Relaxed point defects in TaRuSi (Pnma)

Each is one defect in a periodic cell, named by the atoms that it adds and removes. Nearby atoms may have rearranged, and its site needn't be the most stable one. Unless it was free, the lattice is the bulk crystal's, which may come from another functional.

One Ta vacancy (Ru16Si16Ta15), relaxed in r2SCAN:
47
Lattice="-6.2957 0 7.242 -6.2957 0 -7.242 6.2957 -7.6829 0" pbc="T T T"
Si -1.512 -6.722 -6.301
Ta -3.309 -4.775 -5.961
Ta -6.399 -1.024 -5.03
Si -4.569 -2.913 -4.499
Si 1.633 -6.722 -4.382
Ru -2.158 -2.976 -4.076
Ru -4.082 -4.831 -3.178
Ru -4.121 -1.011 -3.183
Si -1.686 -4.988 -2.815
Si -1.754 -0.973 -2.766
Si -7.982 -0.773 -2.815
Ru 0.04 -6.722 -2.421
Ta -6.18 -2.96 -2.287
Ta 0.116 -2.801 -2.287
Ta -3.026 -6.722 -1.299
Ta 3.273 -6.722 -1.336
Ta -3.014 -2.969 -1.334
Si 1.383 -4.802 -0.965
Si -4.913 -0.959 -0.965
Si -4.87 -4.836 -0.862
Ru -7.261 -4.81 -0.468
Ru -0.965 -4.834 -0.484
Ru -0.965 -0.951 -0.468
Ru -7.261 -0.927 -0.484
Ru 0.939 -6.722 0.368
Ru -5.384 -6.722 0.531
Ru -5.339 -2.866 0.451
Ru 0.957 -2.895 0.451
Si -7.731 -2.851 0.84
Si -1.435 -2.91 0.84
Si -1.44 -6.722 0.882
Ta -3.277 -4.81 1.327
Ta -9.573 -0.951 1.327
Ta -3.309 -0.986 1.281
Ta -6.399 -4.737 2.212
Ta -0.122 -4.849 2.303
Ta -6.417 -0.912 2.303
Si 1.803 -6.722 2.704
Si -4.569 -2.848 2.743
Ru -2.238 -6.722 3.156
Ru -2.158 -2.785 3.166
Ru -4.121 -4.75 4.059
Ru -4.082 -0.93 4.064
Si -1.754 -4.788 4.476
Ta 0.132 -6.722 4.896
Ta -3.014 -2.792 5.908
Si -4.87 -0.925 6.38

One Ru vacancy (Ru15Si16Ta16), relaxed in r2SCAN:
47
Lattice="-6.2957 0 7.242 -6.2957 0 -7.242 6.2957 -7.6829 0" pbc="T T T"
Si -1.321 -6.723 -6.39
Ta -3.269 -4.856 -5.913
Ta -6.444 -0.958 -4.959
Si -4.563 -2.882 -4.526
Ru -2.206 -6.723 -4.084
Ru -2.184 -2.897 -4.09
Ru -4.103 -0.959 -3.17
Ru -4.107 -4.78 -3.145
Si -1.712 -4.808 -2.732
Si -8.008 -0.955 -2.732
Si -1.738 -0.974 -2.749
Ta 0.138 -6.723 -2.303
Ta -6.134 -2.962 -2.306
Ta 0.161 -2.8 -2.306
Ta -3.065 -6.723 -1.312
Ta 3.277 -6.723 -1.314
Ta -3.037 -2.914 -1.346
Si 1.425 -4.773 -0.889
Si -4.871 -0.99 -0.889
Si -4.909 -4.964 -0.785
Si -11.204 -0.798 -0.785
Ru -0.933 -4.785 -0.467
Ru -7.228 -0.977 -0.467
Ru -7.289 -4.79 -0.441
Ru -0.993 -0.972 -0.441
Ru 0.98 -6.723 0.446
Ru -5.327 -2.943 0.445
Ru 0.969 -2.819 0.445
Si -1.42 -6.723 0.827
Si -7.733 -2.857 0.882
Si -1.437 -2.905 0.882
Ta -3.256 -4.851 1.341
Ta -9.551 -0.911 1.341
Ta -3.269 -0.906 1.329
Ta -6.444 -4.804 2.283
Ta -0.125 -4.831 2.305
Ta -6.421 -0.931 2.305
Si -4.652 -6.723 2.698
Si -4.563 -2.881 2.716
Si 1.709 -6.723 2.779
Ru -2.214 -6.723 3.144
Ru -2.184 -2.866 3.152
Ru -4.103 -4.803 4.072
Ru -4.107 -0.982 4.097
Si -1.738 -4.789 4.493
Ta 0.065 -6.723 4.931
Ta -3.037 -2.848 5.896

One Si vacancy (Ru16Si15Ta16), relaxed in r2SCAN:
47
Lattice="-6.2957 0 7.242 -6.2957 0 -7.242 6.2957 -7.6829 0" pbc="T T T"
Si -1.432 -6.723 -6.399
Ta -3.274 -4.751 -5.95
Ta -6.417 -0.896 -4.949
Si -4.64 -2.905 -4.51
Ru -2.197 -6.723 -4.108
Ru -2.21 -2.884 -4.091
Ru -4.154 -4.798 -3.185
Ru -4.097 -0.976 -3.174
Si -1.751 -4.822 -2.769
Si -8.047 -0.94 -2.769
Si -1.728 -0.995 -2.731
Ta 0.142 -6.723 -2.351
Ta 0.086 -2.98 -2.273
Ta -6.21 -2.782 -2.273
Ta 3.247 -6.723 -1.354
Ta -2.969 -6.723 -1.299
Ta -3.017 -2.891 -1.305
Si -4.886 -4.764 -0.904
Si 1.426 -4.823 -0.895
Si -4.87 -0.939 -0.895
Ru -7.252 -4.788 -0.468
Ru -0.956 -0.974 -0.468
Ru -1.04 -5.003 -0.408
Ru -7.336 -0.76 -0.408
Ru -5.279 -6.723 0.416
Ru 0.938 -2.917 0.443
Ru -5.358 -2.845 0.443
Ru 0.955 -6.723 0.46
Si -1.393 -2.917 0.88
Si -7.689 -2.845 0.88
Ta -3.276 -4.742 1.29
Ta -9.572 -1.02 1.29
Ta -3.274 -1.011 1.292
Ta -0.227 -5.04 2.215
Ta -6.523 -0.722 2.215
Ta -6.417 -4.866 2.293
Si -4.482 -6.723 2.702
Si 1.772 -6.723 2.716
Si -4.64 -2.858 2.732
Ru -2.086 -6.723 3.176
Ru -2.21 -2.878 3.151
Ru -4.097 -4.786 4.068
Ru -4.154 -0.964 4.057
Si -1.728 -4.767 4.511
Ta 0.158 -6.723 4.941
Ta -3.017 -2.871 5.937
Si -4.886 -0.998 6.338
